Relaxed point defects in NaCuTe (P63/mmc)

Each is one defect in a periodic cell, named by the atoms that it adds and removes. Nearby atoms may have rearranged, and its site needn't be the most stable one. Unless it was free, the lattice is the bulk crystal's, which may come from another functional.

One Cu vacancy (Cu19Na20Te20), relaxed in r2SCAN+rVV10:
59
Lattice="-6.5611 -3.788 -8.4206 -6.5611 -3.788 8.4206 -21.8703 0 0" pbc="T T T"
Na -24.092 -3.779 -8.379
Na -15.326 -3.788 -8.416
Na -24.092 -3.779 -4.251
Na -6.558 -3.698 -4.257
Na -19.683 -3.834 -4.246
Na -15.326 -3.788 -4.215
Na -10.888 -3.766 -4.249
Te -13.119 -5.053 -2.167
Cu -32.804 -6.319 -2.113
Cu -28.434 -6.319 -2.107
Cu -24.058 -6.321 -2.118
Cu -19.683 -6.317 -2.098
Cu -15.308 -6.318 -2.121
Te -30.618 -5.053 -2.102
Te -26.246 -5.057 -2.098
Te -21.873 -5.056 -2.117
Te -17.494 -5.056 -2.104
Cu -26.242 -2.531 -2.098
Cu -21.872 -2.531 -2.104
Cu -17.497 -2.533 -2.092
Cu -13.121 -2.529 -2.113
Cu -8.747 -2.53 -2.089
Te -24.057 -1.265 -2.108
Te -19.685 -1.269 -2.113
Te -15.312 -1.268 -2.093
Te -10.933 -1.268 -2.106
Te -6.558 -1.265 -2.043
Na -17.449 -7.554 0.039
Na -13.119 -7.486 0.046
Na -28.443 -3.807 0.012
Na -24.048 -3.781 -0.002
Na -19.677 -3.783 0.004
Na -13.121 -0.046 0.036
Na -15.227 -3.843 0.053
Na -11.017 -3.839 0.051
Te -28.433 -6.31 2.105
Te -24.046 -6.302 2.105
Te -19.697 -6.315 2.105
Te -15.281 -6.308 2.105
Te -10.959 -6.304 2.105
Cu -30.636 -5.07 2.105
Cu -26.244 -5.063 2.105
Cu -17.482 -5.088 2.105
Cu -21.868 -5.03 2.105
Te -17.482 -2.552 2.105
Te -13.12 -2.554 2.105
Te -26.249 -2.542 2.105
Te -21.864 -2.509 2.105
Te -8.761 -2.528 2.105
Cu -15.287 -1.266 2.105
Cu -10.963 -1.258 2.105
Cu -6.567 -1.268 2.105
Cu -19.652 -1.247 2.105
Cu -2.201 -1.246 2.105
Na -28.443 -3.807 4.199
Na -24.048 -3.781 4.212
Na -19.677 -3.783 4.206
Na -15.227 -3.843 4.157
Na -11.017 -3.839 4.16
